Relaxed point defects in Al2CO (R-3m)

Each is one defect in a periodic cell, named by the atoms that it adds and removes. Nearby atoms may have rearranged, and its site needn't be the most stable one. Unless it was free, the lattice is the bulk crystal's, which may come from another functional.

O in place of one Al atom (Al47C24O25, charge +1), loosely relaxed in r2SCAN:
96
Lattice="-9.1875 -5.3044 0 -9.1875 5.3044 0 3.0625 -3.5363 -9.7519" pbc="T T T"
Al -12.251 -3.528 -9.738
Al -6.132 -3.538 -9.736
Al 0.005 -3.538 -9.74
Al -4.558 -0.904 -9.746
Al -1.569 -0.903 -9.744
O -9.196 -5.304 -8.836
O -6.144 -5.321 -8.836
O -3.066 -5.291 -8.837
O -7.684 -2.66 -8.837
O -4.679 -2.702 -8.779
O -1.447 -2.708 -8.781
O 1.551 -2.66 -8.838
O -13.786 -2.628 -8.835
O -10.715 -2.633 -8.836
O -9.169 -0.016 -8.838
O -6.118 -0.006 -8.836
O -3.066 0.104 -8.776
Al -9.194 -5.287 -6.973
Al -6.131 -5.316 -6.971
Al -3.061 -5.277 -6.975
Al -10.706 -2.654 -6.971
Al -7.676 -2.666 -6.971
Al -4.594 -2.668 -6.955
Al -1.537 -2.666 -6.956
Al 1.534 -2.655 -6.968
Al -13.782 -2.644 -6.965
Al -9.173 0.008 -6.972
Al -6.123 -0.001 -6.97
Al -3.074 0.023 -6.951
C -7.669 -6.196 -6.17
C -6.138 -3.557 -6.182
C -9.194 -3.535 -6.153
C -13.774 -0.88 -6.169
C -10.704 -0.868 -6.202
C -7.646 -0.89 -6.169
C -4.606 -0.886 -6.158
C -1.548 -0.874 -6.191
C -9.177 1.777 -6.152
C -6.122 1.769 -6.175
C -12.254 -3.508 -6.148
C -3.065 -3.53 -6.145
Al -6.133 -1.89 -4.991
Al -12.139 -1.701 -4.999
Al -0.104 -1.703 -4.994
Al -4.605 -4.45 -4.881
Al -10.748 -4.408 -4.877
Al -7.646 -4.449 -4.884
Al -15.314 -1.742 -4.936
Al -9.166 -1.748 -4.885
Al -3.088 -1.746 -4.883
Al -10.686 0.891 -4.881
Al -7.677 0.874 -4.937
Al -4.582 0.878 -4.93
C -9.142 -5.356 -3.584
C -6.125 -5.283 -3.6
C -10.785 -2.67 -3.585
C -1.465 -2.669 -3.585
C -7.64 -2.594 -3.585
C -4.616 -2.59 -3.587
C -12.292 -0.052 -3.585
C -9.208 -0.014 -3.601
C -3.046 -0.013 -3.598
C -14.027 -2.788 -3.485
C -6.132 0.271 -3.483
C -7.41 2.51 -3.481
O -6.126 1.769 -3.074
Al -12.326 -3.568 -2.779
Al -9.189 -3.537 -2.815
Al -6.126 -3.517 -2.795
Al -16.779 -0.931 -2.779
Al -13.845 -0.929 -2.779
Al -10.735 -0.898 -2.794
Al -1.515 -0.895 -2.794
Al -7.653 -0.811 -2.778
Al -4.605 -0.807 -2.779
Al -9.115 1.736 -2.78
Al -12.253 1.77 -2.82
O -12.25 -3.55 -0.912
O -9.188 -3.535 -0.942
O -6.126 -3.524 -0.923
O -16.831 -0.871 -0.913
O -13.796 -0.872 -0.914
O -10.727 -0.888 -0.924
O -7.675 -0.877 -0.914
O -4.58 -0.878 -0.914
O -1.523 -0.888 -0.923
O -12.252 1.77 -0.946
O -9.19 1.752 -0.914
O -6.124 1.772 -0.638
Al -10.733 -2.661 -0.014
Al -7.659 -2.637 -0.014
Al -4.594 -2.637 -0.013
Al -18.362 -0.005 -0.011
Al -12.265 -0.004 -0.022
Al -6.127 0.044 -0.002
Al -10.707 2.643 -0.016

O in place of one Al atom (Al47C24O25, charge -1), loosely relaxed in r2SCAN:
96
Lattice="-9.1875 -5.3044 0 -9.1875 5.3044 0 3.0625 -3.5363 -9.7519" pbc="T T T"
Al -0.006 -3.556 -9.75
Al -3.067 -3.54 -9.744
Al -4.558 -0.922 -9.726
Al -1.573 -0.917 -9.724
O -13.78 -2.64 -8.853
O -9.208 -5.312 -8.84
O -6.146 -5.334 -8.85
O -3.059 -5.312 -8.842
O -4.708 -2.76 -8.776
O -7.673 -2.681 -8.85
O -1.415 -2.74 -8.757
O 1.531 -2.668 -8.845
O -10.711 -2.639 -8.842
O -9.178 -0.017 -8.84
O -6.112 -0.02 -8.849
O -3.051 0.126 -8.779
Al -9.201 -5.278 -6.965
Al -6.132 -5.283 -6.974
Al -3.056 -5.273 -6.967
Al -7.661 -2.655 -6.966
Al 1.521 -2.659 -6.961
Al -13.77 -2.647 -6.965
Al -10.71 -2.639 -6.955
Al -6.122 -0.001 -6.967
Al -4.609 -2.665 -6.947
Al -1.523 -2.659 -6.927
Al -9.164 0.028 -6.945
Al -3.081 0.046 -6.926
C -7.668 -6.176 -6.206
C -9.195 -3.525 -6.167
C -6.141 -3.535 -6.158
C -3.061 -3.526 -6.157
C -13.777 -0.863 -6.206
C -10.707 -0.858 -6.189
C -7.659 -0.888 -6.217
C -4.588 -0.888 -6.213
C -1.544 -0.865 -6.181
C -6.121 1.783 -6.228
C -12.255 -3.489 -6.126
C -9.166 1.788 -6.111
Al -15.313 -1.724 -4.981
Al -12.182 -1.691 -4.959
Al -0.06 -1.69 -4.95
Al -10.769 -4.408 -4.861
Al -7.656 -4.406 -4.874
Al -4.594 -4.413 -4.873
Al -6.133 -1.768 -4.911
Al -9.151 -1.749 -4.887
Al -3.103 -1.748 -4.888
Al -10.665 0.888 -4.858
Al -7.543 0.885 -4.812
Al -4.722 0.885 -4.811
C -6.13 -0.109 -3.737
C -9.183 -5.339 -3.596
C -6.125 -5.299 -3.627
C -13.995 -2.714 -3.554
C -10.809 -2.681 -3.578
C -7.694 -2.684 -3.579
C -4.562 -2.679 -3.582
C -1.44 -2.682 -3.575
C -12.256 -0.036 -3.597
C -9.19 -0.036 -3.573
C -3.065 -0.032 -3.577
C -7.445 2.591 -3.55
Al -12.371 -3.571 -2.795
Al -9.23 -3.559 -2.819
Al -6.125 -3.537 -2.825
Al -16.809 -0.906 -2.815
Al -13.816 -0.908 -2.818
Al -10.727 -0.912 -2.805
Al -7.607 -0.879 -2.828
Al -4.649 -0.875 -2.828
Al -1.528 -0.91 -2.805
Al -12.211 1.748 -2.822
Al -9.069 1.731 -2.792
O -6.127 2.547 -2.778
O -12.279 -3.553 -0.917
O -9.21 -3.559 -0.937
O -6.12 -3.541 -0.937
O -16.838 -0.887 -0.933
O -13.785 -0.879 -0.937
O -10.734 -0.909 -0.926
O -7.661 -0.917 -0.931
O -4.591 -0.902 -0.928
O -1.524 -0.904 -0.923
O -9.166 1.74 -0.917
O -12.232 1.755 -0.937
O -6.126 1.721 -0.545
Al -10.742 -2.678 -0.015
Al -7.662 -2.657 -0.026
Al -4.586 -2.65 -0.021
Al -15.31 -0.003 -0.012
Al -12.262 -0.015 -0.023
Al -9.189 -0.028 -0.005
Al -10.703 2.629 -0.01
Al -9.18 5.286 -0.014

O in place of one Al atom (Al47C24O25, charge -3), loosely relaxed in r2SCAN:
96
Lattice="-9.1875 -5.3044 0 -9.1875 5.3044 0 3.0625 -3.5363 -9.7519" pbc="T T T"
O -9.218 -5.259 -8.851
O -3.032 -5.256 -8.859
O -4.572 -2.698 -8.857
O -10.662 -2.643 -8.851
O -1.586 -2.642 -8.852
O -6.137 -5.24 -8.813
O -7.684 -2.707 -8.847
O -13.411 -2.428 -8.823
O 1.165 -2.435 -8.816
O -6.124 -0.437 -8.834
O -9.235 -0.039 -8.819
O -3.003 -0.029 -8.816
O -6.124 1.762 -7.452
Al -13.748 -2.626 -7.062
Al -6.125 -0.047 -7.074
Al -9.184 -5.302 -6.98
Al -6.132 -5.287 -6.972
Al -3.068 -5.301 -6.996
Al -10.726 -2.656 -6.982
Al -7.658 -2.65 -6.979
Al -4.591 -2.644 -6.991
Al -1.521 -2.65 -6.985
Al 1.494 -2.628 -7.049
Al -9.199 -0.005 -6.979
Al -3.047 0 -6.974
C -7.651 -6.189 -6.191
C -12.269 -3.536 -6.202
C -9.191 -3.533 -6.182
C -6.121 -3.52 -6.189
C -3.06 -3.531 -6.201
C -13.793 -0.884 -6.205
C -10.731 -0.885 -6.193
C -7.654 -0.866 -6.202
C -4.594 -0.864 -6.206
C -1.52 -0.884 -6.177
C -9.175 1.762 -6.201
C -6.131 1.77 -5.83
Al -10.711 -4.422 -4.872
Al -7.665 -4.419 -4.872
Al -4.589 -4.414 -4.912
Al -12.265 -1.771 -4.908
Al -9.192 -1.776 -4.891
Al -3.053 -1.767 -4.895
Al 0.015 -1.766 -4.874
Al -15.322 -1.727 -4.876
Al -6.126 -1.75 -4.909
Al -10.725 0.885 -4.91
Al -7.688 0.863 -4.885
Al -4.569 0.866 -4.888
C -9.19 -5.298 -3.566
C -6.124 -5.296 -3.62
C -10.724 -2.654 -3.63
C -7.656 -2.658 -3.629
C -1.529 -2.656 -3.633
C -13.786 -2.629 -3.585
C -4.576 -2.644 -3.633
C -12.25 0.004 -3.621
C -9.19 -0.02 -3.622
C -6.127 -0.022 -3.567
C -3.065 0.003 -3.623
C -7.677 2.658 -3.581
Al -6.109 -3.521 -2.853
Al -12.259 -3.524 -2.842
Al -9.191 -3.517 -2.773
Al -16.838 -0.884 -2.762
Al -13.781 -0.866 -2.814
Al -10.726 -0.893 -2.831
Al -7.66 -0.903 -2.812
Al -4.585 -0.887 -2.813
Al -1.543 -0.892 -2.778
Al -12.242 1.772 -2.83
Al -9.199 1.752 -2.837
Al -6.135 1.769 -2.827
O -12.325 -3.494 -1.012
O -6.034 -3.478 -1.024
O -9.187 -3.228 -0.993
O -16.571 -1.024 -0.984
O -1.79 -1.035 -0.996
O -10.749 -0.872 -0.964
O -12.25 1.742 -0.963
O -9.205 1.659 -1.011
O -6.119 1.747 -0.954
O -13.756 -0.86 -0.949
O -7.643 -0.876 -0.948
O -4.604 -0.867 -0.949
Al -13.784 -2.65 -0.026
Al -10.706 -2.68 -0.038
Al -7.666 -2.678 -0.045
Al -4.586 -2.647 -0.027
Al -15.341 0.016 -0.036
Al -12.248 0.001 -0.02
Al -9.194 -0.007 -0.022
Al -6.125 0.004 -0.022
Al -3.021 0.011 -0.045
Al -10.699 2.673 -0.05
Al -7.67 2.683 -0.045

O in place of one Al atom (Al47C24O25, charge -5), loosely relaxed in r2SCAN:
96
Lattice="-9.1875 -5.3044 0 -9.1875 5.3044 0 3.0625 -3.5363 -9.7519" pbc="T T T"
Al -4.48 -6.143 -9.678
Al -9.233 -3.623 -9.712
Al -6.058 -3.582 -9.701
Al -12.321 -3.521 -9.746
Al -3.016 -3.457 -9.717
Al -7.65 -0.994 -9.682
Al -10.641 -0.923 -9.695
Al -4.65 -0.838 -9.747
Al -1.636 -0.835 -9.65
O 1.253 -2.492 -8.858
O -2.97 -5.255 -8.802
O -7.642 -2.769 -8.801
O -10.709 -2.667 -8.784
O -4.59 -2.661 -8.784
O -13.477 -2.464 -8.753
O -6.145 -0.359 -8.757
O -3.116 0.024 -8.758
O -9.442 -5.178 -8.727
O -5.895 -5.177 -8.734
O -1.795 -2.496 -8.71
O -9.181 -0.304 -8.723
Al 1.502 -2.641 -7.054
Al -13.748 -2.644 -6.982
Al -6.125 -0.035 -6.985
Al -9.2 -5.298 -6.942
Al -6.093 -5.29 -6.937
Al -3.049 -5.302 -6.926
Al -10.717 -2.657 -6.93
Al -7.648 -2.669 -6.922
Al -4.588 -2.653 -6.926
Al -1.555 -2.643 -6.929
Al -9.186 -0.039 -6.937
Al -3.064 -0.009 -6.909
C -7.64 -6.188 -6.204
C -9.189 1.753 -6.192
C -6.13 1.768 -6.246
C -12.242 -3.546 -6.142
C -9.182 -3.533 -6.138
C -6.114 -3.532 -6.126
C -3.071 -3.546 -6.115
C -13.765 -0.885 -6.13
C -10.724 -0.886 -6.142
C -7.65 -0.897 -6.123
C -4.596 -0.892 -6.14
C -1.526 -0.884 -6.118
Al -10.708 -4.432 -4.855
Al -15.303 -1.787 -4.908
Al -12.235 -1.785 -4.855
Al -6.125 -1.775 -4.859
Al 0.014 -1.77 -4.864
Al -10.712 0.878 -4.86
Al -7.641 0.885 -4.902
Al -4.566 0.868 -4.864
Al -7.653 -4.429 -4.837
Al -4.579 -4.433 -4.842
Al -9.178 -1.8 -4.83
Al -3.043 -1.766 -4.824
C -9.134 -5.343 -3.629
C -6.108 -5.305 -3.584
C -13.769 -2.673 -3.6
C -7.649 -2.674 -3.58
C -1.509 -2.663 -3.594
C -10.705 -2.638 -3.648
C -9.178 -0.027 -3.56
C -6.108 -0.006 -3.575
C -3.067 -0.029 -3.628
C -7.646 2.628 -3.615
C -4.562 -2.655 -3.535
C -12.241 -0.02 -3.545
Al -12.185 -3.575 -2.753
Al -6.113 -3.529 -2.785
Al -16.816 -0.906 -2.772
Al -13.787 -0.91 -2.782
Al -10.713 -0.921 -2.782
Al -7.634 -0.906 -2.776
Al -4.566 -0.875 -2.776
Al -9.183 1.747 -2.802
Al -12.211 1.753 -2.759
Al -6.114 1.77 -2.791
Al -9.235 -3.609 -2.7
Al -1.491 -0.833 -2.715
O -10.749 -4.375 -1.621
O -8.883 -3.075 -0.994
O -1.799 -1.349 -0.994
O -16.629 -1.015 -0.977
O -9.185 1.641 -0.95
O -6.007 -3.469 -0.938
O -12.614 -3.362 -0.927
O -10.738 -1.032 -0.883
O -13.843 -0.844 -0.92
O -7.52 -0.781 -0.92
O -4.496 -0.788 -0.879
O -12.255 1.596 -0.909
O -6.205 1.791 -0.928
Al -10.593 -2.961 -0.375
Al -2.74 0.106 -0.416

C in place of one Al atom (Al47C25O24, charge +1), loosely relaxed in r2SCAN:
96
Lattice="-9.1875 -5.3044 0 -9.1875 5.3044 0 3.0625 -3.5363 -9.7519" pbc="T T T"
Al -12.253 -3.533 -9.744
Al -6.126 -3.536 -9.742
Al 0.002 -3.536 -9.744
O -9.188 -5.304 -8.837
O -6.135 -5.319 -8.832
O -3.068 -5.3 -8.837
O -7.674 -2.651 -8.838
O -4.668 -2.693 -8.786
O -1.456 -2.703 -8.785
O 1.543 -2.654 -8.834
O -13.788 -2.639 -8.833
O -10.716 -2.645 -8.837
O -9.175 -0.008 -8.833
O -6.123 -0.001 -8.834
O -3.071 0.094 -8.781
Al -9.194 -5.29 -6.97
Al -6.131 -5.312 -6.965
Al -3.063 -5.283 -6.971
Al -10.707 -2.652 -6.968
Al -7.673 -2.661 -6.969
Al -4.596 -2.664 -6.952
Al -1.535 -2.663 -6.952
Al 1.534 -2.655 -6.959
Al -13.783 -2.647 -6.958
Al -9.176 0.005 -6.965
Al -6.122 0.003 -6.962
Al -3.072 0.022 -6.947
C -7.669 -6.194 -6.158
C -6.138 -3.552 -6.18
C -9.193 -3.534 -6.156
C -13.775 -0.882 -6.159
C -10.709 -0.87 -6.198
C -7.645 -0.888 -6.158
C -1.545 -0.874 -6.188
C -6.123 1.771 -6.167
C -12.252 -3.508 -6.14
C -3.066 -3.532 -6.147
C -4.605 -0.885 -6.149
C -9.178 1.776 -6.141
Al -6.13 -1.879 -4.965
Al -12.149 -1.706 -4.972
Al -0.099 -1.709 -4.968
Al -10.736 -4.412 -4.873
Al -7.651 -4.437 -4.88
Al -4.603 -4.439 -4.877
Al -9.175 -1.754 -4.882
Al -3.078 -1.753 -4.878
Al -15.313 -1.728 -4.929
Al -10.701 0.887 -4.874
Al -7.688 0.865 -4.928
Al -4.566 0.87 -4.924
C -9.15 -5.348 -3.583
C -6.126 -5.288 -3.608
C -10.775 -2.668 -3.581
C -1.476 -2.669 -3.579
C -7.642 -2.601 -3.582
C -4.613 -2.598 -3.582
C -12.289 -0.042 -3.582
C -9.205 -0.015 -3.609
C -3.046 -0.013 -3.605
C -14.039 -2.802 -3.434
C -6.126 0.293 -3.433
C -7.401 2.501 -3.428
C -6.128 1.771 -3.273
Al -12.317 -3.568 -2.794
Al -9.188 -3.537 -2.815
Al -6.125 -3.523 -2.798
Al -16.786 -0.926 -2.793
Al -13.842 -0.927 -2.794
Al -10.732 -0.893 -2.797
Al -1.52 -0.894 -2.795
Al -7.651 -0.813 -2.794
Al -4.602 -0.813 -2.792
Al -9.123 1.735 -2.793
Al -12.254 1.769 -2.815
O -12.256 -3.543 -0.922
O -9.188 -3.535 -0.942
O -6.127 -3.531 -0.926
O -16.835 -0.88 -0.924
O -13.792 -0.884 -0.924
O -10.721 -0.884 -0.925
O -7.665 -0.875 -0.924
O -4.588 -0.877 -0.922
O -1.527 -0.884 -0.924
O -12.253 1.772 -0.94
O -9.183 1.76 -0.922
O -6.122 1.771 -0.669
Al -10.729 -2.66 -0.014
Al -7.658 -2.641 -0.014
Al -4.595 -2.64 -0.013
Al -18.365 -0.005 -0.01
Al -12.262 -0.005 -0.019
Al -6.127 0.044 -0.011
Al -10.707 2.648 -0.014
Al -7.619 2.633 -0.006
Al -4.631 2.632 -0.002

Al in place of one O atom (Al49C24O23, charge +1), loosely relaxed in r2SCAN:
96
Lattice="-9.1875 -5.3044 0 -9.1875 5.3044 0 3.0625 -3.5363 -9.7519" pbc="T T T"
O -3.036 -5.325 -8.86
O -1.527 -2.636 -8.868
O -9.125 -5.305 -8.833
O -6.138 -5.326 -8.825
O -11.956 -5.121 -8.757
O -4.6 -2.959 -8.771
O -7.677 -2.65 -8.821
O -13.767 -2.614 -8.803
O -10.69 -2.608 -8.842
O 1.537 -2.624 -8.818
O -9.196 0.021 -8.835
O -6.352 0.16 -8.777
Al -4.484 -0.921 -8.65
Al -9.158 -5.302 -6.962
Al -6.123 -5.309 -6.952
Al -3.044 -5.305 -6.989
Al -1.51 -2.654 -6.979
Al -10.701 -2.628 -6.972
Al -7.658 -2.646 -6.975
Al -9.172 0.01 -6.96
Al -4.587 -2.814 -6.932
Al -13.766 -2.629 -6.949
Al 1.549 -2.638 -6.932
Al -6.218 0.076 -6.936
Al -2.903 0.104 -6.921
C -4.552 -0.884 -6.691
C -9.183 -3.53 -6.191
C -3.02 -3.548 -6.158
C -13.76 -0.861 -6.179
C -10.703 -0.87 -6.188
C -1.496 -0.893 -6.16
C -7.642 -6.195 -6.112
C -12.234 -3.487 -6.132
C -6.148 -3.541 -6.15
C -7.655 -0.896 -6.15
C -9.158 1.779 -6.136
C -6.113 1.801 -6.084
Al -4.567 -4.457 -4.862
Al -10.666 -4.37 -4.862
Al -7.646 -4.385 -4.918
Al -12.205 -1.752 -4.886
Al -9.186 -1.763 -4.893
Al -6.199 -1.836 -4.866
Al -2.978 -1.812 -4.887
Al -15.216 -1.732 -4.879
Al -0.067 -1.707 -4.929
Al -7.65 0.828 -4.865
Al -10.734 0.856 -4.928
Al -4.559 0.986 -4.862
C -4.576 -2.648 -3.672
C -6.098 -0.037 -3.697
C -3.067 0.01 -3.661
C -9.196 -5.283 -3.635
C -6.068 -5.302 -3.626
C -7.64 -2.672 -3.592
C -13.748 -2.636 -3.604
C -10.691 -2.647 -3.593
C -1.533 -2.626 -3.639
C -12.219 0.004 -3.59
C -9.17 -0.025 -3.637
C -7.631 2.642 -3.123
Al -4.573 -0.898 -2.855
Al -16.825 -0.724 -2.857
Al -9.316 1.693 -2.856
Al -12.219 -3.529 -2.812
Al -9.171 -3.525 -2.796
Al -6.094 -3.538 -2.819
Al -13.742 -0.879 -2.795
Al -10.698 -0.888 -2.802
Al -7.642 -0.9 -2.827
Al -1.533 -0.863 -2.831
Al -12.24 1.779 -2.824
Al -5.951 1.649 -2.714
Al -7.687 2.673 -1.168
O -7.669 -0.946 -0.98
O -4.545 -0.935 -0.969
O -13.709 -0.839 -0.952
O -1.555 -0.846 -0.977
O -16.838 -0.583 -1.015
O -9.424 1.648 -1.013
O -12.174 -3.536 -0.943
O -9.184 -3.513 -0.927
O -6.087 -3.519 -0.948
O -10.703 -0.894 -0.93
O -12.258 1.794 -0.949
Al -6.111 -0.036 -0.079
Al -9.192 -5.261 -0.008
Al -10.693 -2.651 -0.004
Al -7.644 -2.652 -0.011
Al -13.698 -2.613 -0.02
Al -4.575 -2.642 -0.017
Al -15.273 0.049 -0.015
Al -12.224 0.025 -0.012
Al -9.197 -0.031 -0.014
Al -3.048 0.007 -0.033
Al -10.743 2.674 -0.014

Al in place of one O atom (Al49C24O23, charge +3), loosely relaxed in r2SCAN:
96
Lattice="-9.1875 -5.3044 0 -9.1875 5.3044 0 3.0625 -3.5363 -9.7519" pbc="T T T"
Al -10.639 -6.153 -9.7
Al -7.641 -6.19 -9.723
Al -4.6 -6.205 -9.724
Al -3.066 -3.611 -9.689
Al -12.252 -3.519 -9.734
Al -9.18 -3.519 -9.727
Al -6.14 -3.535 -9.748
Al 0.008 -3.538 -9.734
Al -10.72 -0.902 -9.736
Al -7.674 -0.883 -9.726
Al -4.671 -0.847 -9.681
Al -6.137 1.784 -9.699
O -3.051 -0.045 -8.861
O -9.172 -5.298 -8.795
O -6.133 -5.294 -8.822
O -3.07 -5.316 -8.795
O -7.668 -2.651 -8.801
O 1.526 -2.65 -8.781
O -13.775 -2.641 -8.781
O -10.721 -2.649 -8.799
O -4.568 -2.632 -8.835
O -1.555 -2.642 -8.835
O -9.199 -0.012 -8.823
O -6.142 -0.002 -8.776
Al -6.128 -5.233 -6.995
Al -9.252 -0.038 -6.996
Al -3 -0.041 -7.013
Al -9.178 -5.288 -6.928
Al -3.072 -5.301 -6.927
Al -10.713 -2.661 -6.934
Al -7.671 -2.651 -6.936
Al -4.58 -2.65 -6.946
Al -1.54 -2.662 -6.946
Al -13.767 -2.639 -6.903
Al 1.511 -2.639 -6.905
Al -6.134 -0.015 -6.897
C -12.228 -3.566 -6.162
C -6.123 -3.503 -6.152
C -4.56 -0.889 -6.168
C -1.507 -0.897 -6.155
C -9.217 1.743 -6.159
C -6.13 1.774 -6.216
C -7.649 -6.152 -6.147
C -9.189 -3.532 -6.129
C -3.064 -3.535 -6.145
C -10.746 -0.898 -6.139
C -7.694 -0.891 -6.148
C -13.796 -0.849 -6.143
Al -4.17 0.632 -4.953
Al -6.128 -1.809 -4.854
Al -0.038 -1.746 -4.855
Al -15.323 -1.284 -4.936
Al -8.075 0.649 -4.942
Al -10.645 -4.427 -4.841
Al -7.69 -4.352 -4.838
Al -4.568 -4.353 -4.846
Al -9.233 -1.827 -4.84
Al -3.017 -1.831 -4.846
Al -12.217 -1.744 -4.849
Al -10.792 0.875 -4.845
Al -6.117 1.768 -4.346
C -9.178 -5.309 -3.562
C -10.73 -2.664 -3.562
C -1.524 -2.663 -3.568
C -7.663 -2.642 -3.561
C -4.591 -2.641 -3.569
C -12.265 -0.003 -3.569
C -6.13 -5.254 -3.517
C -9.232 -0.024 -3.521
C -3.019 -0.029 -3.524
C -6.126 0.062 -3.453
C -13.841 -2.685 -3.429
C -7.596 2.62 -3.442
Al -12.237 -3.551 -2.752
Al -9.19 -3.538 -2.753
Al -6.127 -3.498 -2.759
Al -10.754 -0.901 -2.758
Al -7.675 -0.89 -2.753
Al -4.578 -0.891 -2.755
Al -1.5 -0.903 -2.753
Al -12.252 1.766 -2.764
Al -9.203 1.758 -2.754
Al -16.845 -0.864 -2.744
Al -13.787 -0.862 -2.75
Al -6.126 1.762 -2.132
O -12.211 -3.535 -0.883
O -9.188 -3.54 -0.884
O -6.127 -3.532 -0.892
O -16.869 -0.851 -0.871
O -10.725 -0.881 -0.896
O -7.673 -0.914 -0.887
O -4.583 -0.916 -0.888
O -1.527 -0.882 -0.884
O -13.757 -0.849 -0.884
O -12.253 1.766 -0.9
O -9.227 1.776 -0.884

Al in place of one O atom (Al49C24O23, charge -1), loosely relaxed in r2SCAN:
96
Lattice="-9.1875 -5.3044 0 -9.1875 5.3044 0 3.0625 -3.5363 -9.7519" pbc="T T T"
Al -15.306 -3.531 -9.744
O -4.607 -2.638 -8.891
O -3.103 -5.357 -8.846
O -6.14 -5.318 -8.825
O -9.038 -5.143 -8.814
O -7.634 -2.667 -8.839
O 1.594 -2.705 -8.795
O -13.825 -2.556 -8.79
O -10.717 -2.55 -8.767
O -9.072 -0.125 -8.824
O -6.13 0.011 -8.849
Al -10.836 -5.866 -8.716
O -12.432 -4.89 -8.674
O -1.384 -3.293 -8.696
Al -6.135 -5.304 -6.96
Al -3.093 -5.282 -6.983
Al -9.082 -5.224 -6.951
Al -1.53 -2.785 -6.998
Al 1.532 -2.667 -6.95
Al -7.671 -2.643 -6.979
Al -4.613 -2.641 -7.019
Al -9.191 0.004 -6.987
Al -6.132 0 -6.972
Al -13.8 -2.62 -6.916
Al -10.74 -2.613 -6.94
Al -3.23 0.136 -6.855
C -1.568 -0.854 -6.739
C -7.664 -6.194 -6.168
C -9.212 -3.503 -6.15
C -6.146 -3.531 -6.202
C -3.105 -3.525 -6.163
C -7.674 -0.883 -6.195
C -10.734 -0.842 -6.182
C -13.799 -0.871 -6.114
C -4.638 -0.9 -6.137
C -9.176 1.757 -6.143
C -6.122 1.774 -6.12
C -12.277 -3.45 -6.028
Al -7.651 -4.401 -4.862
Al -4.631 -4.418 -4.893
Al -10.72 -4.323 -4.862
Al -9.186 -1.761 -4.891
Al -6.163 -1.77 -4.898
Al -3.21 -1.841 -4.859
Al 0.032 -1.828 -4.893
Al -15.411 -1.735 -4.862
Al -12.178 -1.674 -4.913
Al -7.708 0.843 -4.915
Al -10.743 0.868 -4.894
Al -4.708 0.893 -4.772
C -9.249 -5.313 -3.669
C -1.587 -2.66 -3.68
C -3.09 -0.039 -3.678
C -7.752 2.675 -3.678
C -6.164 -5.318 -3.611
C -7.685 -2.686 -3.604
C -4.636 -2.677 -3.597
C -10.735 -2.641 -3.603
C -12.277 -0.034 -3.603
C -9.212 -0.016 -3.597
C -6.198 -0.047 -3.648
C -13.891 -2.756 -3.089
Al -1.568 -0.911 -2.851
Al -12.179 -3.614 -2.81
Al -9.211 -3.549 -2.807
Al -6.15 -3.549 -2.8
Al -16.893 -0.879 -2.811
Al -10.735 -0.889 -2.801
Al -7.692 -0.925 -2.805
Al -4.643 -0.887 -2.785
Al -12.285 1.745 -2.816
Al -9.252 1.766 -2.842
Al -13.827 -0.842 -2.728
Al -6.45 1.662 -2.711
Al -4.907 2.008 -1.065
O -12.005 -3.753 -0.974
O -4.435 -1.191 -0.99
O -7.726 -0.971 -0.955
O -10.7 -0.897 -0.96
O -1.504 -0.934 -0.966
O -16.924 -0.673 -0.981
O -13.793 -0.454 -0.958
O -12.19 1.741 -0.956
O -9.309 1.734 -0.987
O -9.199 -3.524 -0.943
O -6.172 -3.505 -0.938
Al -7.575 2.619 -0.222
Al -5.935 -0.119 -0.094
Al -12.226 0.041 -0.066
Al -10.719 -2.678 -0.036
Al -7.682 -2.643 -0.005
Al -2.999 -0.14 -0.005
Al -9.164 -0.007 -0.027
Al -15.355 0.108 -0.047
Al -13.731 2.582 -0.001
Al -10.675 2.622 -0.008
